Relaxed structures from a DFT study of a Si dangling bond (backed by two Si and one O) near the interface of HfO2/SiO2 on Si(001) (model 2)

They can include metastable forms and reference structures, such as a clean host or a free molecule. Learned potentials proposed many of the starting structures, and made any amorphous part.

A reaction's end (H5Hf33O130Si122, net moment 1 μB), relaxed in r2SCAN:
290
Lattice="10.8885 0 0 0 10.8885 0 -0.2638 -0.329 39.0348" pbc="T T T"
O 7.952 7.978 0.182
O 2.657 2.574 0.34
O 2.747 8.067 0.269
Si 9.018 9.173 0.543
Si 7.347 1.624 0.624
Si 1.648 6.887 0.584
Si 1.565 1.424 0.725
Si 8.965 3.435 0.709
Si 6.838 6.875 0.666
Si 3.74 3.708 0.785
Si 3.845 9.193 0.763
Si 10.771 8.02 1.722
Si 5.457 2.52 1.841
Si 10.762 2.53 1.949
Si 8.022 5.233 1.9
Si 2.656 10.733 2.039
Si 8.087 10.756 2.027
Si 2.614 5.307 2.058
Si 5.373 8.024 2.078
Si 9.457 6.635 3.191
Si 4.088 1.205 3.304
Si 1.2 3.938 3.333
Si 6.687 3.912 3.313
Si 1.207 9.333 3.255
Si 9.51 1.144 3.38
Si 4.017 6.622 3.396
Si 6.696 9.435 3.391
Si 2.656 2.572 4.627
Si 8.108 8 4.621
Si 8.09 2.55 4.653
Si 5.357 5.243 4.723
Si 10.756 5.311 4.671
Si 2.599 8.007 4.651
Si 10.83 10.672 4.721
Si 5.342 10.752 4.755
Si 1.318 1.188 6.012
Si 9.421 3.924 6.031
Si 1.26 6.647 6.028
Si 6.74 6.64 6.011
Si 3.955 9.359 6.044
Si 6.735 1.22 6.059
Si 3.979 3.907 6.066
Si 9.438 9.335 6.055
Si 5.373 2.568 7.42
Si 10.821 2.552 7.356
Si 2.619 5.292 7.398
Si 8.072 5.285 7.397
Si 5.348 7.988 7.369
Si 10.805 7.987 7.412
Si 2.629 10.726 7.416
Si 8.076 10.721 7.4
Si 9.452 1.205 8.737
Si 1.266 3.917 8.745
Si 6.707 9.341 8.741
Si 4.013 1.19 8.751
Si 6.726 3.944 8.786
Si 3.988 6.648 8.768
Si 9.435 6.63 8.761
Si 1.264 9.358 8.775
Si 2.657 2.568 10.082
Si 8.133 2.594 10.122
Si 5.349 5.296 10.14
Si 10.779 5.261 10.112
Si 8.072 7.989 10.114
Si 5.358 10.704 10.096
Si 10.755 10.697 10.11
Si 2.636 8.016 10.15
Si 1.263 1.193 11.37
Si 6.759 1.181 11.392
Si 4.009 3.906 11.486
Si 1.225 6.63 11.462
Si 6.727 6.647 11.506
Si 9.395 9.343 11.514
Si 4.016 9.383 11.514
Si 9.468 3.949 11.565
Si 2.584 -0.106 12.771
Si 0.017 2.528 12.815
Si 5.438 2.505 12.767
Si 2.599 5.28 12.795
Si 8.033 10.75 12.845
Si 8.046 5.302 12.935
Si 5.419 8.045 12.879
Si 10.738 7.952 12.868
Si 9.489 1.192 14.124
Si 3.965 1.263 14.104
Si 4 6.635 14.103
Si 1.257 9.37 14.105
Si 6.72 3.821 14.249
Si 1.365 3.861 14.24
Si 6.663 9.494 14.333
Si 9.342 6.7 14.374
Si 4.953 4.908 15.331
Si 3.383 3.129 15.441
Si 10.535 4.937 15.396
Si 2.805 8.179 15.378
Si 10.648 10.55 15.451
Si 8.37 2.666 15.55
Si 4.872 10.554 15.557
Si 8.278 8.475 15.709
O 9.417 3.865 15.918
O 3.869 9.305 15.919
O 9.527 9.484 16.032
H 0.412 0.3 16.627
O 0.442 5.34 16.739
H 5.256 5.258 16.749
O 2.083 7.473 16.655
O 5.047 0.412 17.007
O 8.041 1.894 16.95
O 3.787 2.724 17.011
O 7.557 8.329 17.193
Si 1.185 6.484 17.542
Si 4.641 1.697 17.927
O 0.015 7.364 18.223
Si 7.599 1.467 18.453
O 7.554 10.718 18.521
O 6.079 2.081 18.617
O 2.133 5.648 18.563
Si 7.577 9.106 18.626
O 3.882 7.465 19.111
O 3.584 1.505 19.171
O 8.9 8.628 19.436
O 4.194 9.987 19.441
O 6.335 8.526 19.528
O 8.644 2.039 19.559
Si 10.345 7.912 19.623
Si 3.07 6.207 19.738
Si 4.764 8.559 19.912
Si 3.638 0.349 20.27
O 4.183 5.188 20.275
O 0.58 8.787 20.319
O 10.466 3.818 20.586
O 9.961 6.606 20.578
Si 9.646 2.41 20.817
O 6.79 5.807 20.794
O 2.021 6.584 20.946
O 2.225 -0.109 20.973
O 10.73 1.163 21.006
Si 5.421 5.129 21.313
O 4.573 0.714 21.523
O 4.268 8.385 21.466
O 5.569 3.577 21.698
Hf 8.266 6.718 21.725
O 6.983 10.486 21.728
Hf 0.254 5.258 21.84
Hf 1.952 8.53 21.757
Si 1.011 0.562 21.939
O 8.777 2.461 22.196
O 9.121 8.657 22.239
Si 5.7 0.243 22.537
O 6.838 7.982 22.666
Si 7.723 9.382 22.674
O 0.67 10.038 22.716
O 9.206 5.457 22.839
O 5.086 5.779 22.822
O 1.663 1.605 22.94
O 0.573 7.384 23.003
O 0.009 3.732 23.082
O 2.05 5.044 23.149
O 6.106 1.512 23.475
Hf 5.414 3.533 23.637
Hf 4.93 7.736 23.645
O 2.927 8.221 23.563
O 5.41 10.01 23.708
Hf 9.127 3.346 23.936
Hf 1.635 3.214 24.141
Hf 10.369 8.892 24.064
O 8.174 10.094 24.058
O 3.692 2.79 24.325
O 7.209 4.004 24.289
Hf 1.962 6.584 24.495
O 8.951 7.751 25.008
Hf 6.707 0.382 25.236
O -0.112 2.43 25.225
O 3.825 6.546 25.191
O 8.279 1.871 25.28
O 6.156 7.51 25.305
O 0.651 5.242 25.367
O 0.097 10.279 25.442
O 0.661 7.85 25.648
O 5.222 4.346 25.875
O 9.106 4.494 25.935
Hf 9.972 6.354 26.14
O 5.846 1.931 26.164
O 2.066 3.363 26.16
Hf 9.82 0.847 26.296
Hf 3.924 2.687 26.435
Hf 7.183 3.592 26.407
Hf 7.487 8.552 26.491
O 5.733 10.015 26.456
O 8.232 10.476 26.546
Hf 5.171 6.262 26.763
Hf 0.239 3.723 27.038
O 3.317 0.891 27.201
Hf 1.231 9.461 27.177
O 3.106 8.726 27.29
O 6.857 5.229 27.538
O 8.952 7.54 27.511
O 9.735 2.341 27.692
O 0.059 0.063 27.902
O -0.149 5.57 27.882
O 6.236 7.754 27.872
Hf 4.523 10.072 28.146
O 3.822 6.111 28.245
O 7.252 2.79 28.312
O 3.862 3.385 28.342
O 1.123 2.7 28.53
O 0.757 8.064 28.513
O 6.469 10.071 29.103
Hf 2.838 1.726 29.156
Hf 2.733 7.619 29.247
O 2.362 10.22 29.185
Hf 9.93 7.127 29.312
O 4.643 0.829 29.379
Hf 10.486 1.382 29.454
Hf 7.172 4.485 29.531
O 8.611 0.724 29.622
Hf 6.615 1.26 29.567
O 4.424 8.572 29.673
O 8.884 5.434 29.75
Hf 6.375 8.079 29.927
Hf 4.109 4.666 30.005
O 5.907 5.989 30.001
O 8.518 8.381 30.107
O 5.67 3.163 30.269
O 1.432 1.24 30.521
O 2.695 5.96 30.509
O 2.906 3.173 30.823
O 10.493 10.419 30.793
O 10.468 2.845 31.047
O -0.161 6.445 31.017
O 1.865 8.208 31.055
Hf 1.626 10.178 31.182
Hf 8.515 10.281 31.236
O 7.851 3.805 31.38
O 7.027 1.093 31.505
Hf 9.699 4.718 31.579
O 6.751 9.2 31.681
Hf 1.365 2.704 32.031
O 3.378 10.408 32.046
O 4.935 4.696 32.147
Hf 1.562 6.523 32.246
Hf 6.158 2.85 32.326
O 0.809 4.579 32.485
O 5.409 7.386 32.561
O 1.114 0.711 32.916
O 4.726 1.589 32.92
Si 4.754 5.984 33.146
Si 6.179 8.712 33.127
O 8.856 10.327 33.21
Si 4.191 0.124 33.292
O 9.009 5.394 33.286
O 3.194 6.25 33.356
O 0.593 7.613 33.581
O 5.276 9.89 33.764
O 6.604 3.33 34.179
O 7.406 8.412 34.152
Si 1.66 0.904 34.428
O 1.585 2.604 34.378
O 5.625 5.764 34.48
O 3.147 0.328 34.56
Si 8.551 9.523 34.583
Si 9.253 5.155 34.852
O 10.194 3.816 34.998
Si 0.051 7.651 35.087
Si 6.418 4.549 35.2
O 9.917 8.904 35.219
Si 0.805 3.564 35.522
O 10.06 6.365 35.522
O 0.746 0.389 35.642
O 1.642 4.9 35.748
O 7.89 4.999 35.697
O 7.898 10.391 35.806
O 1.35 7.55 36.094
H 5.412 9.115 36.444
O 5.5 4.252 36.496
Si 1.943 6.17 36.729
H 5.186 8.534 36.85
O 0.735 2.662 36.862
O 3.56 6.18 36.916
Si 0.224 1.125 37
O 9.512 1.083 37.09
Si 8.341 -0.027 37.285
Si 4.69 5.178 37.537
O 7.111 0.671 38.104
O 1.161 5.887 38.139
O 8.985 9.64 38.162
O 0.844 0.448 38.322
H 9.081 3.497 38.36
O 5.758 6.054 38.38
O 3.927 4.111 38.456

A reaction's end (H5Hf33O130Si122, net moment 1 μB), relaxed in r2SCAN:
290
Lattice="10.8885 0 0 0 10.8885 0 -0.2638 -0.329 39.0348" pbc="T T T"
O 7.948 7.98 0.185
O 2.739 8.066 0.242
O 2.659 2.572 0.343
Si 9.017 9.173 0.544
Si 7.348 1.626 0.624
Si 1.648 6.89 0.579
Si 1.567 1.42 0.726
Si 8.966 3.437 0.708
Si 6.835 6.877 0.669
Si 3.84 9.188 0.727
Si 3.74 3.71 0.783
Si 10.773 8.02 1.72
Si 5.457 2.522 1.842
Si 10.764 2.53 1.947
Si 8.023 5.235 1.9
Si 2.665 10.725 2.028
Si 8.087 10.757 2.028
Si 2.614 5.311 2.054
Si 5.363 8.031 2.069
Si 9.458 6.637 3.189
Si 4.086 1.204 3.301
Si 1.201 3.941 3.331
Si 6.688 3.915 3.313
Si 1.213 9.335 3.251
Si 9.511 1.146 3.379
Si 4.017 6.628 3.392
Si 6.694 9.433 3.388
Si 2.657 2.574 4.624
Si 8.108 8.002 4.619
Si 8.09 2.551 4.653
Si 5.358 5.25 4.719
Si 10.757 5.312 4.67
Si 2.598 8.006 4.653
Si 10.836 10.675 4.716
Si 5.342 10.753 4.753
Si 1.32 1.191 6.011
Si 9.422 3.925 6.031
Si 1.259 6.646 6.028
Si 6.742 6.643 6.011
Si 9.441 9.337 6.05
Si 3.955 9.36 6.043
Si 6.736 1.222 6.058
Si 3.981 3.91 6.061
Si 5.373 2.571 7.416
Si 10.822 2.554 7.355
Si 2.619 5.293 7.397
Si 8.073 5.287 7.396
Si 5.349 7.989 7.369
Si 10.804 7.988 7.411
Si 2.63 10.728 7.416
Si 8.078 10.722 7.397
Si 4.013 1.192 8.749
Si 9.453 1.206 8.736
Si 1.267 3.918 8.745
Si 6.709 9.343 8.739
Si 6.726 3.946 8.785
Si 3.989 6.648 8.767
Si 9.436 6.632 8.76
Si 1.264 9.36 8.774
Si 2.658 2.569 10.081
Si 8.134 2.595 10.121
Si 5.349 5.297 10.14
Si 10.779 5.262 10.111
Si 2.636 8.017 10.149
Si 8.072 7.99 10.114
Si 5.359 10.706 10.094
Si 10.755 10.698 10.109
Si 1.263 1.194 11.37
Si 6.759 1.182 11.392
Si 4.009 3.906 11.486
Si 1.226 6.63 11.461
Si 6.727 6.648 11.505
Si 9.395 9.344 11.513
Si 4.017 9.384 11.511
Si 9.469 3.95 11.564
Si 2.585 -0.106 12.77
Si 0.018 2.528 12.814
Si 5.438 2.505 12.767
Si 2.599 5.28 12.794
Si 8.033 10.75 12.845
Si 8.046 5.303 12.935
Si 5.418 8.046 12.878
Si 10.739 7.952 12.868
Si 9.489 1.193 14.123
Si 3.965 1.264 14.103
Si 4 6.635 14.103
Si 1.258 9.37 14.104
Si 6.72 3.822 14.249
Si 1.365 3.862 14.24
Si 6.663 9.494 14.332
Si 9.342 6.7 14.373
Si 4.953 4.908 15.331
Si 3.383 3.129 15.441
Si 10.535 4.937 15.396
Si 2.804 8.179 15.378
Si 10.648 10.55 15.45
Si 8.37 2.666 15.55
Si 4.872 10.554 15.557
Si 8.278 8.475 15.709
O 9.417 3.865 15.919
O 3.869 9.305 15.919
O 9.528 9.484 16.032
H 0.412 0.3 16.627
O 0.442 5.34 16.739
H 5.256 5.258 16.749
O 2.084 7.473 16.655
O 5.046 0.412 17.008
O 8.041 1.894 16.95
O 3.787 2.724 17.012
O 7.557 8.33 17.193
Si 1.185 6.485 17.543
Si 4.641 1.697 17.927
O 0.015 7.364 18.223
Si 7.599 1.467 18.454
O 7.554 10.718 18.522
O 6.078 2.08 18.618
O 2.133 5.649 18.564
Si 7.576 9.106 18.626
O 3.882 7.464 19.112
O 3.584 1.505 19.172
O 8.9 8.627 19.436
O 4.192 9.987 19.441
O 6.334 8.527 19.528
O 8.644 2.039 19.559
Si 10.345 7.911 19.624
Si 3.07 6.207 19.739
Si 4.763 8.559 19.912
Si 3.637 0.349 20.27
O 4.181 5.187 20.276
O 0.579 8.786 20.32
O 10.466 3.818 20.587
O 9.96 6.606 20.579
Si 9.646 2.41 20.818
O 6.789 5.807 20.795
O 2.021 6.584 20.947
O 2.224 -0.109 20.973
O 10.729 1.163 21.007
Si 5.42 5.128 21.314
O 4.572 0.713 21.523
O 4.268 8.385 21.467
O 5.568 3.577 21.699
Hf 8.266 6.717 21.726
O 6.981 10.485 21.728
Hf 0.253 5.258 21.841
Hf 1.951 8.529 21.758
Si 1.01 0.561 21.94
O 8.776 2.462 22.197
O 9.12 8.656 22.239
Si 5.7 0.243 22.537
O 6.838 7.981 22.668
Si 7.723 9.382 22.674
O 0.669 10.038 22.717
O 9.206 5.457 22.84
O 5.085 5.779 22.823
O 1.661 1.605 22.941
O 0.572 7.384 23.004
O 0.008 3.732 23.083
O 2.049 5.044 23.151
O 6.105 1.512 23.475
Hf 5.413 3.532 23.638
Hf 4.93 7.735 23.646
O 2.927 8.22 23.564
O 5.41 10.009 23.709
Hf 9.127 3.345 23.937
Hf 1.635 3.213 24.142
Hf 10.367 8.892 24.066
O 8.175 10.096 24.057
O 3.691 2.789 24.325
O 7.208 4.004 24.289
Hf 1.961 6.584 24.496
O 8.95 7.751 25.009
Hf 6.707 0.381 25.237
O -0.112 2.429 25.225
O 3.824 6.546 25.192
O 8.278 1.871 25.28
O 6.155 7.509 25.308
O 0.65 5.242 25.368
O 0.097 10.279 25.442
O 0.66 7.85 25.649
O 5.221 4.344 25.875
O 9.105 4.494 25.936
Hf 9.971 6.354 26.141
O 5.845 1.93 26.163
O 2.066 3.363 26.16
Hf 9.819 0.847 26.296
Hf 3.922 2.684 26.436
Hf 7.182 3.591 26.408
Hf 7.484 8.551 26.495
O 5.733 10.014 26.457
O 8.231 10.475 26.546
Hf 5.169 6.26 26.765
Hf 0.239 3.723 27.039
O 3.314 0.888 27.199
Hf 1.23 9.461 27.177
O 3.105 8.723 27.292
O 6.856 5.228 27.538
O 8.95 7.539 27.513
O 9.734 2.341 27.692
O 0.057 0.063 27.902
O -0.15 5.57 27.883
O 6.232 7.753 27.876
Hf 4.522 10.069 28.148
O 3.819 6.107 28.245
O 7.251 2.789 28.312
O 3.86 3.381 28.343
O 1.122 2.699 28.53
O 0.755 8.065 28.514
O 6.467 10.067 29.105
Hf 2.835 1.721 29.156
Hf 2.731 7.614 29.247
O 2.362 10.223 29.185
Hf 9.928 7.126 29.313
O 4.643 0.827 29.377
Hf 10.484 1.381 29.454
Hf 7.17 4.483 29.532
O 8.61 0.72 29.619
Hf 6.614 1.258 29.566
O 4.42 8.569 29.674
O 8.882 5.433 29.751
Hf 6.37 8.076 29.933
Hf 4.107 4.661 30.006
O 5.903 5.985 30
O 8.513 8.377 30.111
O 5.67 3.159 30.27
O 1.428 1.239 30.521
O 2.692 5.955 30.508
O 2.905 3.168 30.825
O 10.491 10.416 30.792
O 10.465 2.844 31.046
O -0.163 6.445 31.018
O 1.864 8.206 31.054
Hf 1.624 10.176 31.182
Hf 8.512 10.28 31.236
O 7.849 3.804 31.381
O 7.029 1.093 31.503
Hf 9.697 4.717 31.579
O 6.747 9.205 31.684
Hf 1.362 2.702 32.031
O 3.375 10.409 32.048
O 4.933 4.691 32.147
Hf 1.561 6.522 32.246
Hf 6.157 2.846 32.327
O 0.808 4.577 32.484
O 5.416 7.38 32.552
O 1.109 0.71 32.916
O 4.733 1.58 32.928
Si 4.756 5.982 33.142
Si 6.177 8.709 33.129
O 8.856 10.325 33.209
Si 4.188 0.118 33.297
O 9.008 5.394 33.286
O 3.196 6.254 33.352
O 0.593 7.612 33.583
O 5.265 9.876 33.771
O 6.605 3.331 34.178
O 7.405 8.411 34.153
Si 1.655 0.903 34.428
O 1.583 2.602 34.377
O 5.625 5.765 34.477
O 3.141 0.325 34.562
Si 8.551 9.523 34.582
Si 9.252 5.154 34.853
O 10.193 3.816 34.998
Si 0.051 7.65 35.087
Si 6.417 4.55 35.198
O 9.916 8.903 35.218
Si 0.804 3.564 35.522
O 10.059 6.365 35.523
O 0.739 0.39 35.642
O 1.642 4.9 35.746
O 7.888 5 35.697
O 7.901 10.394 35.805
O 1.348 7.549 36.096
O 5.498 4.253 36.493
Si 1.941 6.169 36.731
H 5.7 8.674 36.837
O 0.734 2.662 36.862
O 3.559 6.18 36.917
Si 0.222 1.126 37.001
O 9.51 1.085 37.097
Si 8.339 -0.026 37.285
Si 4.688 5.179 37.536
O 7.108 0.67 38.105
O 1.156 5.879 38.138
O 8.982 9.639 38.162
O 0.846 0.448 38.321
H 9.08 3.499 38.359
O 5.758 6.047 38.384
O 3.926 4.108 38.452
H 4.21 9.454 38.554

A reaction's end (H5Hf33O130Si122, net moment 1 μB), relaxed in r2SCAN:
290
Lattice="10.8885 0 0 0 10.8885 0 -0.2638 -0.329 39.0348" pbc="T T T"
O 7.958 7.981 0.185
O 2.672 2.58 0.319
O 2.741 8.023 0.259
Si 9.026 9.174 0.546
Si 7.354 1.624 0.631
Si 1.64 6.861 0.582
Si 3.881 9.165 0.633
Si 1.596 1.42 0.708
Si 8.984 3.429 0.712
Si 6.843 6.876 0.66
Si 3.752 3.71 0.79
H 4.403 10.742 1.221
Si 10.78 8.016 1.716
Si 5.465 2.523 1.852
Si 8.034 5.234 1.897
Si 10.784 2.512 1.954
Si 5.356 8.037 2.047
Si 2.723 10.735 2.011
Si 8.091 10.755 2.03
Si 2.61 5.295 2.063
Si 9.458 6.644 3.192
Si 1.228 9.332 3.24
Si 4.086 1.236 3.331
Si 1.2 3.934 3.344
Si 6.696 3.921 3.315
Si 9.518 1.139 3.382
Si 4.019 6.628 3.378
Si 6.685 9.435 3.375
Si 2.605 8.006 4.648
Si 8.102 8.008 4.616
Si 2.647 2.584 4.655
Si 8.097 2.553 4.652
Si 5.361 5.258 4.716
Si 10.754 5.315 4.671
Si 10.849 10.673 4.716
Si 5.344 10.755 4.753
Si 1.316 1.19 6.025
Si 9.423 3.928 6.033
Si 1.262 6.65 6.025
Si 6.742 6.648 6.013
Si 9.444 9.339 6.047
Si 3.956 9.363 6.043
Si 6.74 1.224 6.056
Si 3.986 3.923 6.068
Si 5.377 2.574 7.416
Si 10.819 2.556 7.362
Si 2.621 5.301 7.401
Si 8.073 5.289 7.397
Si 5.35 7.994 7.371
Si 10.806 7.989 7.409
Si 2.632 10.727 7.421
Si 8.082 10.724 7.396
Si 4.016 1.196 8.749
Si 9.451 1.21 8.741
Si 1.269 3.922 8.746
Si 6.712 9.347 8.74
Si 6.727 3.948 8.787
Si 9.437 6.634 8.76
Si 3.989 6.655 8.771
Si 1.264 9.36 8.775
Si 2.66 2.572 10.082
Si 8.133 2.598 10.125
Si 5.35 5.3 10.141
Si 10.78 5.265 10.113
Si 8.074 7.993 10.114
Si 5.361 10.709 10.095
Si 10.756 10.7 10.11
Si 2.636 8.021 10.153
Si 1.264 1.197 11.37
Si 6.759 1.184 11.395
Si 4.01 3.909 11.487
Si 1.226 6.633 11.463
Si 6.729 6.651 11.506
Si 9.396 9.346 11.514
Si 4.018 9.389 11.514
Si 9.47 3.953 11.566
Si 2.585 -0.102 12.772
Si 0.019 2.531 12.815
Si 5.438 2.508 12.769
Si 2.6 5.283 12.796
Si 8.033 10.753 12.846
Si 8.047 5.306 12.936
Si 5.419 8.049 12.879
Si 10.739 7.955 12.87
Si 9.49 1.195 14.125
Si 3.965 1.267 14.106
Si 4.001 6.638 14.103
Si 1.258 9.373 14.106
Si 1.366 3.864 14.241
Si 6.72 3.824 14.25
Si 6.664 9.497 14.334
Si 9.343 6.703 14.375
Si 4.954 4.911 15.333
Si 3.384 3.132 15.443
Si 10.535 4.939 15.396
Si 2.805 8.181 15.379
Si 10.649 10.552 15.452
Si 8.371 2.668 15.551
Si 4.872 10.556 15.558
Si 8.278 8.477 15.71
O 9.418 3.868 15.92
O 3.87 9.307 15.92
O 9.528 9.486 16.033
H 0.411 0.302 16.629
O 0.444 5.342 16.739
O 2.085 7.475 16.656
H 5.257 5.262 16.75
O 5.047 0.414 17.009
O 8.041 1.896 16.951
O 3.787 2.727 17.014
O 7.558 8.331 17.194
Si 1.185 6.487 17.543
Si 4.642 1.699 17.929
O 0.016 7.366 18.224
Si 7.6 1.468 18.454
O 7.555 10.719 18.522
O 6.079 2.082 18.619
O 2.133 5.65 18.564
Si 7.577 9.107 18.627
O 3.884 7.464 19.113
O 3.585 1.505 19.173
O 8.9 8.628 19.437
O 4.192 9.987 19.442
O 6.335 8.528 19.529
O 8.645 2.04 19.559
Si 10.345 7.912 19.625
Si 3.071 6.207 19.74
Si 4.764 8.559 19.913
Si 3.637 0.348 20.271
O 4.182 5.186 20.276
O 0.58 8.786 20.321
O 10.467 3.818 20.588
O 9.961 6.606 20.579
Si 9.647 2.41 20.818
O 6.789 5.807 20.795
O 2.022 6.584 20.948
O 2.225 -0.11 20.974
O 10.73 1.162 21.007
Si 5.42 5.128 21.314
O 4.573 0.712 21.524
O 4.268 8.386 21.468
O 5.569 3.576 21.699
Hf 8.266 6.717 21.726
O 6.982 10.485 21.728
Hf 0.254 5.258 21.842
Hf 1.952 8.529 21.759
Si 1.01 0.561 21.94
O 8.776 2.461 22.197
O 9.121 8.655 22.239
Si 5.7 0.242 22.538
O 6.838 7.981 22.668
Si 7.724 9.381 22.675
O 0.67 10.037 22.717
O 9.206 5.457 22.839
O 5.085 5.778 22.823
O 1.661 1.604 22.941
O 0.573 7.383 23.005
O 0.008 3.732 23.084
O 2.05 5.044 23.151
O 6.106 1.511 23.475
Hf 5.414 3.531 23.638
Hf 4.931 7.734 23.647
O 2.928 8.22 23.565
O 5.411 10.009 23.71
Hf 9.127 3.345 23.937
Hf 1.635 3.213 24.142
Hf 10.367 8.891 24.066
O 8.177 10.095 24.057
O 3.692 2.788 24.325
O 7.208 4.003 24.29
Hf 1.961 6.583 24.497
O 8.95 7.751 25.011
Hf 6.707 0.379 25.237
O -0.112 2.428 25.225
O 3.825 6.544 25.192
O 8.279 1.87 25.28
O 6.156 7.508 25.308
O 0.65 5.242 25.369
O 0.098 10.278 25.442
O 0.66 7.849 25.649
O 5.221 4.342 25.875
O 9.106 4.493 25.936
Hf 9.971 6.353 26.142
O 5.845 1.928 26.164
O 2.066 3.362 26.16
Hf 9.819 0.845 26.296
Hf 3.922 2.682 26.435
Hf 7.182 3.59 26.408
Hf 7.484 8.549 26.496
O 5.733 10.012 26.457
O 8.231 10.474 26.546
Hf 5.169 6.258 26.765
Hf 0.239 3.722 27.039
O 3.314 0.885 27.198
Hf 1.23 9.46 27.179
O 3.105 8.72 27.292
O 6.856 5.225 27.539
O 8.95 7.538 27.514
O 9.734 2.34 27.692
O 0.057 0.061 27.902
O -0.15 5.569 27.884
O 6.231 7.751 27.877
Hf 4.522 10.065 28.148
O 3.819 6.105 28.245
O 7.251 2.787 28.312
O 3.861 3.379 28.342
O 1.121 2.698 28.529
O 0.754 8.063 28.515
O 6.466 10.064 29.105
Hf 2.835 1.719 29.155
Hf 2.73 7.611 29.247
O 2.361 10.22 29.183
Hf 9.927 7.125 29.315
O 4.642 0.825 29.377
Hf 10.483 1.38 29.454
Hf 7.17 4.481 29.532
O 8.609 0.717 29.619
Hf 6.614 1.255 29.565
O 4.419 8.566 29.675
O 8.882 5.431 29.751
Hf 6.37 8.074 29.934
Hf 4.106 4.659 30.005
O 5.903 5.982 30
O 8.513 8.375 30.112
O 5.669 3.157 30.269
O 1.428 1.236 30.519
O 2.692 5.953 30.509
O 2.905 3.165 30.824
O 10.49 10.413 30.794
O 10.464 2.842 31.046
O -0.164 6.444 31.02
O 1.863 8.204 31.055
Hf 1.623 10.174 31.181
Hf 8.512 10.278 31.239
O 7.849 3.802 31.382
O 7.029 1.09 31.503
Hf 9.696 4.715 31.58
O 6.747 9.203 31.684
Hf 1.362 2.7 32.029
O 3.375 10.406 32.045
O 4.933 4.689 32.145
Hf 1.56 6.52 32.248
Hf 6.156 2.843 32.325
O 0.808 4.575 32.483
O 5.417 7.378 32.55
O 1.109 0.707 32.912
O 4.732 1.577 32.925
Si 4.756 5.98 33.14
Si 6.177 8.707 33.129
O 8.853 10.323 33.213
Si 4.188 0.115 33.295
O 9.006 5.392 33.286
O 3.198 6.253 33.351
O 0.594 7.605 33.59
O 5.263 9.873 33.77
O 6.601 3.326 34.178
O 7.402 8.408 34.155
Si 1.655 0.9 34.424
O 1.583 2.599 34.372
O 5.627 5.762 34.474
O 3.141 0.323 34.559
Si 8.548 9.519 34.586
Si 9.25 5.15 34.852
O 10.192 3.812 34.994
Si 0.048 7.644 35.093
Si 6.415 4.545 35.197
O 9.914 8.899 35.221
Si 0.805 3.562 35.516
O 10.054 6.36 35.525
O 0.738 0.387 35.636
O 1.643 4.898 35.739
O 7.887 4.992 35.697
O 7.897 10.386 35.812
O 1.341 7.543 36.107
O 5.494 4.252 36.491
Si 1.936 6.16 36.735
O 0.736 2.66 36.856
O 3.554 6.176 36.919
Si 0.223 1.124 36.994
O 9.512 1.084 37.094
Si 8.342 -0.027 37.288
Si 4.694 5.186 37.535
O 7.113 0.671 38.111
O 1.149 5.852 38.138
O 8.99 9.642 38.165
O 0.853 0.448 38.313
H 4.088 9.295 38.343
H 9.099 3.495 38.365
O 5.772 6.064 38.364
O 3.949 4.124 38.473
